Relaxed structures from a DFT study of these cases:
- an O vacancy with added H and F near the interface of amorphous Al2O3 on bixbyite In2O3(001)
- an O vacancy near the interface of amorphous Al2O3 on bixbyite In2O3(001)

They can include metastable forms and reference structures, such as a clean host or a free molecule. Learned potentials proposed many of the starting structures, and made any amorphous part.

A periodic cell (Al44FHIn48O137, charge +2), relaxed in r2SCAN:
231
Lattice="10.1571 0 0 0 10.1571 0 0 0 26.5713" pbc="T T T"
O 6.509 4.057 0.107
O 1.977 4.535 0.293
O 3.888 9.484 0.345
In 2.684 7.786 0.953
In 7.885 2.711 1.108
In 0.089 4.976 1.084
In 7.608 7.767 1.141
In 0.218 9.846 1.063
In 5.3 0.585 1.242
In 2.712 2.793 1.242
In 5.353 5.444 1.254
O 9.317 1.256 2.087
O 1.201 6.452 2.14
O 6.314 9.109 2.132
O 4.212 4.043 2.228
O 4.01 6.802 2.332
O 1.722 9.18 2.409
O 3.669 1.344 2.545
O 8.743 4.146 2.479
O 6.796 6.351 2.522
O 9.076 8.673 2.467
O 6.511 1.756 2.618
O 1.376 3.641 2.686
In 7.826 0.133 3.312
In 2.658 5.256 3.302
In 0.478 7.771 3.642
In 9.975 2.683 3.671
In 5.516 7.771 3.656
In 4.92 2.683 3.754
In 2.663 0.162 3.98
In 7.789 5.232 4.05
O 1.342 1.705 4.826
O 6.438 3.688 4.83
O 9.104 6.817 4.803
O 4.002 8.731 4.756
O 8.737 1.275 4.865
O 3.653 4.148 4.903
O 1.729 6.359 4.879
O 6.788 9.204 4.856
O 6.314 6.447 5.234
O 1.247 9.113 5.207
O 4.096 1.344 5.278
O 9.199 4.035 5.26
In 0.144 0.497 6.2
In 2.677 2.712 6.2
In 7.768 2.698 6.211
In 5.212 4.908 6.22
In 0.153 5.591 6.199
In 2.668 7.781 6.196
In 7.747 7.785 6.192
In 5.223 9.968 6.191
O 6.327 1.362 7.188
O 1.256 4.054 7.198
O 4.096 6.444 7.199
O 9.175 9.126 7.174
O 3.638 9.204 7.541
O 1.702 1.289 7.573
O 9.095 1.73 7.639
O 6.785 4.125 7.564
O 8.722 6.366 7.559
O 1.334 6.822 7.646
O 6.408 8.746 7.635
O 4.009 3.669 7.669
In 7.744 0.17 8.38
In 2.673 5.247 8.401
In 0.478 2.709 8.723
In 5.558 2.709 8.744
In 4.856 7.793 8.731
In 9.939 7.789 8.727
In 2.663 0.164 9.07
In 7.759 5.245 9.073
O 4 1.739 9.913
O 9.105 3.666 9.873
O 6.396 6.821 9.877
O 1.31 8.761 9.878
O 8.706 9.224 9.933
O 6.78 1.284 9.955
O 1.7 4.136 9.97
O 3.62 6.371 9.962
O 1.224 1.368 10.338
O 6.353 4.067 10.319
O 9.175 6.44 10.342
O 4.074 9.148 10.315
In 7.727 7.795 11.241
In 5.18 0.542 11.268
In 2.638 2.684 11.287
In 7.763 2.714 11.259
In 0.144 4.883 11.262
In 5.218 5.594 11.258
In 2.658 7.811 11.257
In 0.108 9.998 11.267
O 4.098 4.022 12.162
O 6.281 9.158 12.203
O 1.224 6.419 12.343
O 9.168 1.38 12.38
O 8.745 4.124 12.632
O 9.082 8.759 12.63
O 1.668 9.185 12.648
O 6.404 1.839 12.68
O 6.755 6.397 12.707
O 4.013 6.873 12.67
O 3.559 1.258 12.801
O 1.362 3.651 12.763
In 7.696 0.126 13.378
In 2.731 5.268 13.384
In 4.779 2.666 13.777
In 0.428 7.767 13.768
In 5.47 7.873 13.798
In 10 2.729 13.898
In 8.015 5.422 14.073
In 2.518 0.055 14.278
O 3.938 4.282 14.82
O 8.933 7.059 14.892
O 6.958 8.964 14.878
O 4.152 9.052 14.973
O 1.023 1.407 15.087
O 8.663 1.039 15.216
O 5.719 1.308 15.231
F 6.773 3.508 15.237
O 2.143 6.261 15.239
O 9.273 4.178 15.313
O 6.008 6.069 15.431
O 1.085 8.895 15.449
Al 7.24 1.777 15.868
Al 8.064 8.183 15.955
Al 4.727 0.132 16.104
Al 0.006 0.158 16.123
H 6.301 6.731 16.131
O 3.284 1.127 16.262
O 1.576 3.842 16.349
Al 3.042 4.891 16.274
Al 5.99 4.605 16.427
Al 0.032 4.742 16.715
Al 1.668 7.254 16.684
Al 1.883 2.08 16.75
O 9.138 9.088 16.996
O 4.581 3.951 17.154
O 0.097 6.466 17.185
O 7.04 7.516 17.244
O 7.46 4.811 17.413
O 5.611 9.86 17.541
O 0.612 1.069 17.556
O 7.268 2.031 17.573
O 2.86 6.074 17.627
O 1.472 8.468 18.022
O 9.748 3.9 18.298
Al 7.64 6.289 18.392
Al 9.893 8.152 18.424
O 2.387 2.776 18.465
Al 8.009 3.392 18.483
Al 4.107 3.134 18.634
Al 5.84 8.257 18.583
Al 6.472 0.773 18.752
O 4.132 7.985 18.945
Al 0.76 0.724 19.313
O 6.211 6.556 19.321
O 4.959 1.732 19.364
Al 1.062 3.604 19.378
Al 3.295 6.173 19.419
O 8.903 6.966 19.445
Al 2.607 8.716 19.362
O 6.84 9.355 19.572
O 9.758 9.541 19.641
O 6.904 3.888 19.722
O 4.259 4.528 19.681
O 2.452 0.268 19.767
O 7.685 1.433 20.01
O 0.28 2.211 20.193
O 1.834 4.934 20.2
O 2.107 7.339 20.315
Al 5.949 5.327 20.595
Al 8.239 9.839 20.68
Al 3.944 0.99 20.807
Al 6.524 2.567 20.954
O 4.321 6.277 21.191
Al 8.584 6.8 21.282
O 3.126 2.479 21.513
Al 3.748 4.225 21.465
Al 9.323 2.282 21.647
O 5.564 1.225 21.739
O 7.32 5.689 21.704
Al 1.667 6.173 21.66
O 5.486 3.948 21.802
O 7.902 8.384 21.803
O 3.75 9.501 21.771
O 9.179 0.547 22.027
O 10.06 6.124 22.016
O 7.802 2.967 22.105
Al 4.01 7.72 22.202
O 0.192 3.413 22.542
O 2.515 4.688 22.654
Al 1.868 2.869 22.845
O 1.505 0.983 22.933
O 2.421 7.357 22.869
Al 6.958 4.243 23.106
Al 2.942 10.152 23.211
Al 0.024 0.078 23.414
Al 9.971 4.973 23.434
Al 6.956 8.306 23.364
Al 5.746 1.189 23.496
O 5.233 7.757 23.492
O 0.123 8.571 23.95
O 6.923 10.034 23.985
O 4.117 0.932 24.116
O 6.18 2.744 24.157
O 8.441 4.679 24.177
O 6.137 5.415 24.157
O 7.967 7.377 24.439
O 1.708 3.164 24.617
O 0.886 5.878 24.568
Al 1.769 7.713 24.554
O 2.5 9.365 24.666
O 9.516 1.074 24.779
Al 4.848 6.375 24.897
Al 2.355 4.894 25.193
O 4.133 4.601 25.308
Al 7.494 5.799 25.281
Al 7.947 0.374 25.381
Al 9.458 7.785 25.403
O 3.15 6.82 25.456
Al 0.496 2.27 25.58
Al 5.29 3.281 25.581
Al 3.241 0.489 25.757
O 6.035 6.75 26.29
O 0.89 8.082 26.324
O 8.625 9.166 26.308
O 4.237 2.022 26.431
O 1.609 1.183 26.534
O 6.952 1.2 26.508
O 8.804 6.353 26.548
O 9.61 3.247 26.553

A periodic cell (Al44FHIn48O137, charge +2), relaxed in r2SCAN:
231
Lattice="10.1571 0 0 0 10.1571 0 0 0 26.5713" pbc="T T T"
O 6.468 4.046 0.13
O 1.974 4.52 0.302
O 3.883 9.503 0.344
In 2.693 7.798 0.957
In 7.879 2.719 1.114
In 0.086 4.98 1.097
In 7.609 7.781 1.147
In 0.223 9.862 1.062
In 5.302 0.592 1.241
In 2.708 2.782 1.254
In 5.367 5.451 1.284
O 9.321 1.26 2.092
O 1.212 6.451 2.141
O 6.312 9.113 2.143
O 4.209 4.044 2.237
O 4.017 6.808 2.346
O 1.725 9.185 2.412
O 8.746 4.144 2.487
O 6.814 6.357 2.539
O 9.084 8.676 2.473
O 3.675 1.341 2.552
O 6.516 1.753 2.628
O 1.379 3.639 2.699
In 7.83 0.129 3.317
In 2.669 5.251 3.309
In 0.485 7.766 3.643
In 9.986 2.669 3.678
In 5.533 7.765 3.671
In 4.928 2.678 3.76
In 2.679 0.148 3.987
In 7.802 5.222 4.063
O 1.357 1.688 4.836
O 6.455 3.67 4.838
O 9.124 6.802 4.812
O 4.017 8.72 4.77
O 8.755 1.253 4.871
O 3.666 4.135 4.912
O 1.74 6.347 4.885
O 6.81 9.185 4.869
O 6.332 6.431 5.248
O 1.264 9.094 5.214
O 4.115 1.326 5.284
O 9.213 4.016 5.268
In 0.163 0.47 6.205
In 2.697 2.689 6.206
In 7.788 2.671 6.216
In 5.233 4.883 6.227
In 0.175 5.566 6.207
In 2.685 7.761 6.204
In 7.771 7.761 6.204
In 5.244 9.951 6.202
O 6.357 1.332 7.191
O 1.276 4.023 7.204
O 4.116 6.421 7.197
O 9.209 9.09 7.201
O 1.735 1.25 7.586
O 9.122 1.691 7.637
O 6.805 4.093 7.571
O 8.748 6.336 7.569
O 6.437 8.722 7.644
O 3.662 9.178 7.555
O 4.037 3.638 7.675
O 1.359 6.793 7.659
In 7.784 0.127 8.39
In 2.702 5.214 8.397
In 0.516 2.65 8.729
In 5.584 2.671 8.749
In 4.885 7.765 8.73
In 9.966 7.748 8.752
In 2.69 0.13 9.093
In 7.793 5.194 9.078
O 6.808 1.223 9.936
O 4.041 1.697 9.924
O 9.144 3.604 9.854
O 6.433 6.788 9.867
O 1.346 8.714 9.905
O 1.753 4.072 9.961
O 3.657 6.34 9.953
O 8.753 9.189 9.988
O 6.4 4.016 10.338
O 4.111 9.117 10.328
O 1.243 1.304 10.384
O 9.192 6.381 10.351
In 7.817 2.599 11.229
In 0.207 4.837 11.228
In 5.248 5.576 11.229
In 5.225 0.494 11.298
In 2.681 2.637 11.293
In 2.704 7.78 11.269
In 7.752 7.758 11.252
In 0.172 9.884 11.351
O 4.134 4.033 12.159
O 6.329 9.101 12.225
O 1.308 6.368 12.257
O 9.21 1.231 12.459
O 6.455 1.746 12.648
O 8.838 3.974 12.554
O 6.74 6.373 12.691
O 4.056 6.875 12.675
O 9.151 8.543 12.733
O 1.714 9.095 12.741
O 3.59 1.303 12.815
O 1.422 3.618 12.769
In 2.77 5.272 13.366
In 7.755 10.139 13.444
In 4.879 2.746 13.714
In 10.076 2.668 13.842
In 8.02 5.332 13.842
In 0.511 7.554 13.871
In 5.439 7.861 13.883
In 2.547 0.076 14.289
F 6.444 4.249 14.757
O 9.666 5.867 14.798
O 7.129 8.656 14.825
O 3.928 4.348 14.863
O 4.383 9.447 14.88
O 0.96 1.301 15.088
O 2.15 6.373 15.196
O 5.955 1.819 15.289
O 8.515 0.638 15.437
O 8.815 3.421 15.439
O 1.063 8.813 15.538
O 5.346 6.519 15.664
Al 7.632 2.112 15.87
Al 4.88 0.569 16.013
O 1.367 3.891 16.131
Al 10.133 0.024 16.19
O 3.334 1.372 16.224
Al 2.874 4.928 16.223
Al 5.607 4.862 16.199
H 5.787 7.11 16.322
Al 9.934 4.864 16.391
Al 7.442 9.12 16.466
Al 1.781 2.133 16.683
Al 1.559 7.315 16.695
O 9.056 9.063 17.14
O 6.113 0.017 17.163
O 4.42 4.088 17.202
O 7.168 5.012 17.244
O 0.005 6.518 17.198
O 6.801 7.742 17.407
O 0.623 1.019 17.547
O 7.335 2.197 17.595
O 2.707 6.107 17.576
O 9.551 4.027 18.082
O 1.387 8.416 18.155
O 2.219 2.92 18.346
Al 7.827 3.68 18.331
Al 7.427 6.399 18.345
Al 9.798 8.068 18.447
Al 3.963 3.181 18.624
Al 6.528 0.943 18.71
O 4.158 8.685 18.658
Al 5.768 8.273 18.821
Al 0.769 3.64 19.185
Al 0.674 0.69 19.32
O 4.887 1.767 19.274
Al 2.753 5.824 19.286
O 6.067 6.622 19.448
O 8.741 6.945 19.443
Al 2.629 8.762 19.371
O 6.753 9.5 19.566
O 6.822 4.007 19.705
O 9.68 9.504 19.693
O 3.925 4.536 19.771
O 2.341 0.298 19.86
O 1.33 5.061 20.007
O 7.663 1.483 20.064
O 0.159 2.237 20.087
O 2.439 7.253 20.326
Al 8.172 9.883 20.7
Al 3.927 1 20.79
Al 5.964 5.412 20.751
Al 6.523 2.616 20.954
Al 8.549 6.836 21.293
Al 9.263 2.294 21.577
O 3.154 2.497 21.569
Al 3.819 4.275 21.593
O 4.499 6.155 21.562
O 5.549 1.248 21.708
Al 1.621 6.226 21.679
O 5.522 3.917 21.811
O 7.37 5.684 21.786
O 7.807 8.408 21.794
O 3.763 9.487 21.772
O 9.156 0.569 22.027
O 10.036 6.223 22.05
O 7.784 2.986 22.123
Al 4.012 7.693 22.255
O 0.137 3.419 22.488
O 2.373 4.725 22.477
Al 1.808 2.872 22.778
O 1.491 0.994 22.924
O 2.381 7.4 22.869
Al 2.939 0.011 23.196
Al 6.986 4.237 23.156
Al 0.005 0.111 23.409
Al 9.974 4.982 23.417
Al 6.923 8.341 23.396
Al 5.735 1.214 23.47
O 5.205 7.818 23.594
O 0.108 8.608 23.961
O 6.919 10.072 23.984
O 4.116 0.946 24.109
O 6.18 2.754 24.17
O 8.464 4.691 24.21
O 6.152 5.424 24.186
O 7.957 7.412 24.45
O 1.665 3.221 24.559
O 0.891 5.897 24.56
Al 1.758 7.743 24.566
O 2.498 9.386 24.66
O 9.507 1.105 24.78
Al 4.85 6.397 24.902
O 4.098 4.603 25.211
Al 2.329 4.919 25.217
Al 7.507 5.832 25.286
Al 7.943 0.403 25.381
Al 9.451 7.822 25.408
O 3.141 6.831 25.479
Al 0.491 2.305 25.563
Al 5.262 3.301 25.572
Al 3.244 0.505 25.744
O 6.034 6.753 26.312
O 0.888 8.103 26.329
O 8.62 9.194 26.317
O 4.227 2.038 26.429
O 1.609 1.214 26.516
O 6.951 1.208 26.523
O 9.606 3.261 26.563
O 8.809 6.376 26.555

A periodic cell (Al44FHIn48O137, charge +2), relaxed in r2SCAN:
231
Lattice="10.1571 0 0 0 10.1571 0 0 0 26.5713" pbc="T T T"
O 6.514 4.055 0.106
O 1.979 4.534 0.29
O 3.889 9.48 0.345
In 2.684 7.784 0.951
In 7.886 2.709 1.107
In 0.09 4.973 1.08
In 7.606 7.765 1.138
In 0.217 9.843 1.062
In 5.299 0.584 1.241
In 2.712 2.792 1.238
In 5.35 5.441 1.25
O 9.317 1.253 2.086
O 1.199 6.451 2.138
O 6.313 9.108 2.129
O 4.21 4.042 2.226
O 4.008 6.801 2.331
O 1.721 9.178 2.408
O 3.668 1.344 2.543
O 8.742 4.146 2.476
O 6.791 6.351 2.52
O 9.074 8.672 2.465
O 6.509 1.757 2.617
O 1.375 3.641 2.683
In 7.824 0.133 3.309
In 2.655 5.257 3.299
In 0.476 7.772 3.638
In 9.971 2.685 3.667
In 5.512 7.774 3.652
In 4.917 2.685 3.751
In 2.657 0.165 3.977
In 7.785 5.236 4.045
O 1.337 1.709 4.824
O 6.432 3.694 4.825
O 9.099 6.822 4.799
O 3.998 8.735 4.754
O 8.731 1.28 4.862
O 3.648 4.152 4.9
O 1.725 6.361 4.877
O 6.783 9.209 4.852
O 6.308 6.453 5.231
O 1.241 9.118 5.204
O 4.089 1.349 5.277
O 9.195 4.04 5.257
In 0.138 0.502 6.196
In 2.67 2.718 6.197
In 7.762 2.705 6.205
In 5.204 4.916 6.215
In 0.147 5.598 6.196
In 2.661 7.787 6.192
In 7.741 7.792 6.186
In 5.217 9.974 6.186
O 6.319 1.371 7.182
O 1.249 4.061 7.197
O 4.088 6.451 7.2
O 9.168 9.133 7.169
O 3.629 9.213 7.54
O 1.694 1.297 7.571
O 9.088 1.738 7.635
O 6.776 4.132 7.557
O 8.715 6.374 7.552
O 1.327 6.83 7.643
O 6.4 8.757 7.629
O 3.999 3.679 7.666
In 7.735 0.18 8.372
In 2.664 5.256 8.4
In 0.469 2.718 8.719
In 5.549 2.72 8.736
In 4.844 7.806 8.727
In 9.932 7.798 8.721
In 2.652 0.172 9.068
In 7.745 5.257 9.063
O 6.77 1.296 9.948
O 3.988 1.753 9.908
O 9.092 3.675 9.863
O 6.381 6.832 9.858
O 1.299 8.771 9.877
O 8.699 9.238 9.925
O 1.688 4.149 9.971
O 3.603 6.385 9.968
O 1.214 1.38 10.337
O 6.339 4.079 10.312
O 9.162 6.452 10.331
O 4.062 9.159 10.318
In 7.713 7.812 11.223
In 5.17 0.563 11.258
In 2.628 2.697 11.285
In 7.752 2.724 11.25
In 0.121 4.893 11.252
In 5.205 5.607 11.251
In 2.645 7.826 11.263
In 0.097 10.011 11.264
O 4.085 4.035 12.169
O 6.277 9.191 12.191
O 1.188 6.438 12.343
O 9.159 1.393 12.38
O 8.725 4.129 12.621
O 9.061 8.776 12.622
O 1.647 9.191 12.649
O 6.394 1.858 12.676
O 6.746 6.434 12.667
O 4.002 6.879 12.689
O 3.545 1.269 12.803
O 1.341 3.658 12.756
In 7.691 0.143 13.385
In 2.678 5.281 13.366
In 4.775 2.66 13.784
In 0.381 7.782 13.774
In 5.471 7.926 13.774
In 9.986 2.734 13.904
In 7.985 5.419 14.054
In 2.5 0.057 14.278
O 3.939 4.333 14.788
H 5.215 5.393 14.756
O 8.888 7.052 14.888
O 6.938 8.976 14.877
O 4.132 9.056 14.966
O 1.008 1.402 15.088
O 8.653 1.031 15.225
O 5.714 1.297 15.222
O 5.982 5.836 15.229
O 2.163 6.261 15.247
F 6.825 3.455 15.349
O 9.295 4.198 15.295
O 1.074 8.889 15.448
Al 7.229 1.749 15.898
Al 7.989 8.138 15.974
Al 4.719 0.126 16.101
Al 10.14 0.14 16.125
O 3.286 1.14 16.248
O 1.591 3.837 16.335
Al 3.046 4.898 16.283
Al 6.11 4.638 16.541
Al 1.875 2.073 16.747
Al 0.034 4.734 16.72
Al 1.667 7.249 16.687
O 9.113 9.06 16.982
O 4.632 3.981 17.14
O 0.104 6.458 17.184
O 7.017 7.479 17.271
O 7.572 4.816 17.466
O 5.613 9.862 17.535
O 0.611 1.054 17.555
O 7.287 2.016 17.6
O 2.86 6.064 17.639
O 1.473 8.466 18.019
O 9.796 3.87 18.308
Al 7.66 6.31 18.422
Al 9.889 8.15 18.414
O 2.414 2.774 18.451
Al 8.062 3.353 18.53
Al 4.136 3.138 18.615
Al 5.852 8.235 18.561
Al 6.476 0.762 18.759
O 4.142 7.971 18.944
Al 0.764 0.708 19.312
O 4.968 1.73 19.362
Al 1.099 3.585 19.392
Al 3.322 6.172 19.424
O 6.227 6.542 19.355
Al 2.614 8.703 19.359
O 8.931 6.966 19.467
O 6.84 9.345 19.572
O 9.757 9.535 19.636
O 6.918 3.869 19.73
O 4.284 4.524 19.672
O 2.459 0.257 19.761
O 7.698 1.425 20.019
O 0.296 2.196 20.2
O 1.875 4.906 20.23
O 2.115 7.324 20.312
Al 5.963 5.308 20.607
Al 8.242 9.824 20.68
Al 3.945 0.986 20.802
Al 6.527 2.555 20.962
O 4.321 6.262 21.198
Al 8.594 6.79 21.295
O 3.125 2.473 21.508
Al 3.742 4.224 21.456
O 5.565 1.214 21.739
Al 9.33 2.267 21.654
O 7.336 5.67 21.718
Al 1.679 6.164 21.667
O 5.486 3.937 21.805
O 7.904 8.373 21.807
O 3.752 9.493 21.769
O 9.186 0.531 22.029
O 10.073 6.112 22.022
O 7.807 2.95 22.114
Al 4.015 7.713 22.202
O 0.199 3.404 22.544
O 2.53 4.678 22.678
Al 1.876 2.861 22.85
O 1.509 0.975 22.935
O 2.426 7.352 22.87
Al 6.965 4.232 23.11
Al 2.945 10.143 23.21
Al 0.03 0.067 23.417
Al 9.977 4.963 23.438
Al 6.959 8.298 23.366
Al 5.747 1.181 23.497
O 5.237 7.748 23.492
O 0.126 8.561 23.95
O 6.924 10.027 23.987
O 4.119 0.924 24.116
O 6.183 2.735 24.16
O 8.447 4.668 24.183
O 6.141 5.405 24.16
O 7.97 7.367 24.439
O 1.71 3.154 24.622
O 0.888 5.872 24.571
Al 1.772 7.707 24.555
O 2.5 9.36 24.666
O 9.518 1.066 24.78
Al 4.851 6.368 24.896
Al 2.36 4.887 25.187
O 4.138 4.597 25.316
Al 7.496 5.789 25.285
Al 7.948 0.368 25.381
Al 9.461 7.777 25.403
O 3.154 6.816 25.454
Al 0.496 2.262 25.581
Al 5.294 3.276 25.582
Al 3.242 0.484 25.756
O 6.038 6.747 26.289
O 0.892 8.077 26.324
O 8.626 9.159 26.306
O 4.239 2.018 26.43
O 1.61 1.177 26.535
O 6.955 1.195 26.509
O 9.612 3.241 26.553
O 8.806 6.347 26.55

A periodic cell (Al44FHIn48O137, charge +2), relaxed in r2SCAN:
231
Lattice="10.1571 0 0 0 10.1571 0 0 0 26.5713" pbc="T T T"
O 6.489 4.055 0.111
O 1.989 4.522 0.299
O 3.895 9.501 0.349
In 2.701 7.8 0.956
In 7.891 2.722 1.107
In 0.1 4.98 1.098
In 7.619 7.779 1.144
In 0.23 9.86 1.063
In 5.313 0.597 1.24
In 2.72 2.786 1.256
In 5.376 5.453 1.277
O 9.33 1.266 2.087
O 1.219 6.456 2.142
O 6.324 9.118 2.135
O 4.22 4.05 2.234
O 4.025 6.812 2.341
O 1.733 9.19 2.411
O 8.75 4.15 2.483
O 6.817 6.363 2.534
O 9.09 8.681 2.471
O 3.685 1.347 2.551
O 6.524 1.763 2.621
O 1.385 3.649 2.693
In 7.839 0.14 3.314
In 2.674 5.262 3.31
In 0.493 7.777 3.644
In 9.987 2.683 3.676
In 5.533 7.779 3.665
In 4.936 2.688 3.759
In 2.68 0.163 3.987
In 7.806 5.236 4.06
O 1.359 1.707 4.829
O 6.456 3.69 4.835
O 9.123 6.818 4.807
O 4.018 8.733 4.766
O 8.753 1.276 4.868
O 3.67 4.151 4.908
O 1.745 6.363 4.885
O 6.806 9.206 4.86
O 6.33 6.449 5.241
O 1.265 9.113 5.211
O 4.114 1.344 5.281
O 9.217 4.037 5.266
In 0.163 0.495 6.203
In 2.696 2.712 6.203
In 7.787 2.698 6.218
In 5.23 4.908 6.226
In 0.172 5.591 6.208
In 2.683 7.782 6.207
In 7.767 7.785 6.196
In 5.241 9.969 6.198
O 6.347 1.362 7.187
O 1.279 4.054 7.204
O 4.115 6.444 7.207
O 9.198 9.12 7.18
O 1.73 1.283 7.576
O 9.12 1.722 7.636
O 6.801 4.125 7.569
O 8.739 6.366 7.563
O 6.427 8.742 7.638
O 3.659 9.203 7.553
O 4.029 3.665 7.673
O 1.352 6.819 7.658
In 7.767 0.163 8.377
In 2.697 5.243 8.41
In 0.509 2.698 8.723
In 5.576 2.707 8.749
In 4.878 7.79 8.739
In 9.953 7.784 8.741
In 2.692 0.168 9.082
In 7.773 5.249 9.078
O 9.132 3.666 9.836
O 6.804 1.272 9.939
O 4.028 1.738 9.933
O 6.415 6.827 9.895
O 1.335 8.759 9.883
O 8.72 9.219 9.946
O 1.739 4.12 9.982
O 3.645 6.366 9.973
O 1.255 1.363 10.349
O 6.37 4.069 10.326
O 4.102 9.145 10.328
O 9.184 6.438 10.352
In 7.8 2.701 11.226
In 0.178 4.875 11.243
In 5.216 0.528 11.28
In 2.67 2.678 11.32
In 5.24 5.603 11.281
In 2.679 7.81 11.264
In 7.737 7.793 11.269
In 0.134 9.988 11.268
O 4.137 4.029 12.21
O 1.242 6.415 12.316
O 6.301 9.145 12.272
O 9.219 1.381 12.378
O 6.447 1.799 12.627
O 8.795 4.103 12.558
O 9.102 8.758 12.638
O 6.738 6.41 12.744
O 4.017 6.895 12.689
O 1.672 9.172 12.67
O 3.592 1.282 12.823
O 1.399 3.644 12.796
In 7.749 0.155 13.373
In 2.755 5.275 13.38
In 4.892 2.674 13.777
In 0.428 7.727 13.768
In 10.001 2.712 13.91
In 5.452 7.898 13.873
In 8.021 5.351 13.999
In 2.512 0.085 14.257
F 6.55 3.919 14.8
O 8.85 7.042 14.824
O 4.011 4.351 14.886
O 4.133 9.132 14.994
O 6.984 9.111 15.006
O 1.021 1.373 15.1
O 9.256 4.176 15.239
O 2.021 6.238 15.187
O 8.676 0.901 15.266
O 5.697 1.396 15.265
O 5.609 6.365 15.525
O 1.078 8.84 15.489
Al 8.044 8.097 15.968
Al 10.141 0.111 16.127
Al 4.646 0.211 16.148
Al 7.128 0.85 16.147
Al 5.663 4.676 16.139
O 1.512 3.824 16.328
Al 2.946 4.887 16.251
H 5.961 6.919 16.262
O 3.243 1.168 16.382
Al 10.124 4.749 16.642
Al 1.561 7.301 16.632
Al 1.808 2.069 16.789
O 9.092 9.046 17.004
O 0.008 6.464 17.124
O 4.44 4.016 17.214
O 7.19 4.834 17.221
O 7.009 7.527 17.293
O 5.974 10.057 17.294
O 2.754 6.118 17.543
O 0.582 0.997 17.574
O 7.338 1.926 17.564
O 1.374 8.367 18.119
Al 7.826 3.455 18.226
O 9.58 3.88 18.156
Al 7.448 6.187 18.382
Al 9.777 8.091 18.434
O 2.261 2.794 18.483
O 4.189 8.561 18.499
Al 5.868 8.274 18.575
Al 3.997 3.131 18.659
Al 6.488 0.838 18.805
Al 0.702 0.634 19.335
O 4.9 1.725 19.334
Al 0.82 3.549 19.286
Al 2.801 5.812 19.259
Al 2.686 8.707 19.274
O 6.054 6.592 19.352
O 8.772 6.887 19.412
O 6.865 3.924 19.631
O 6.774 9.389 19.579
O 9.668 9.471 19.669
O 2.379 0.216 19.833
O 3.971 4.527 19.764
O 1.371 5.041 19.976
O 7.657 1.408 20.101
O 0.19 2.151 20.155
O 2.48 7.24 20.294
Al 5.949 5.402 20.69
Al 8.177 9.83 20.716
Al 3.937 0.975 20.82
Al 6.541 2.591 20.948
Al 8.57 6.8 21.266
Al 9.276 2.245 21.618
O 3.163 2.484 21.572
Al 3.837 4.265 21.593
O 4.516 6.143 21.553
O 5.561 1.234 21.729
O 7.375 5.649 21.715
Al 1.649 6.223 21.659
O 5.544 3.905 21.772
O 7.84 8.364 21.805
O 3.788 9.481 21.786
O 9.169 0.517 22.046
O 10.06 6.199 22.026
O 7.799 2.966 22.119
Al 4.036 7.687 22.239
O 0.153 3.398 22.492
O 2.385 4.716 22.463
Al 1.825 2.854 22.785
O 1.509 0.973 22.927
O 2.399 7.396 22.852
Al 6.996 4.236 23.126
Al 2.957 10.145 23.21
Al 0.031 0.082 23.423
Al 9.995 4.972 23.406
Al 6.942 8.323 23.398
Al 5.75 1.2 23.483
O 5.22 7.81 23.586
O 0.126 8.579 23.965
O 6.936 10.057 23.988
O 4.129 0.931 24.122
O 6.187 2.752 24.158
O 8.476 4.69 24.184
O 6.167 5.423 24.159
O 7.97 7.397 24.456
O 1.685 3.211 24.56
O 0.908 5.886 24.55
Al 1.771 7.725 24.559
O 2.503 9.373 24.672
O 9.528 1.091 24.782
Al 4.864 6.39 24.889
O 4.114 4.597 25.198
Al 2.347 4.915 25.215
Al 7.516 5.812 25.282
Al 7.959 0.393 25.382
Al 9.464 7.803 25.414
O 3.154 6.821 25.468
Al 0.506 2.3 25.564
Al 5.277 3.297 25.565
Al 3.253 0.5 25.752
O 6.043 6.744 26.3
O 0.898 8.089 26.333
O 8.635 9.184 26.316
O 4.24 2.04 26.43
O 1.622 1.212 26.519
O 6.965 1.209 26.515
O 9.619 3.262 26.554
O 8.818 6.362 26.555
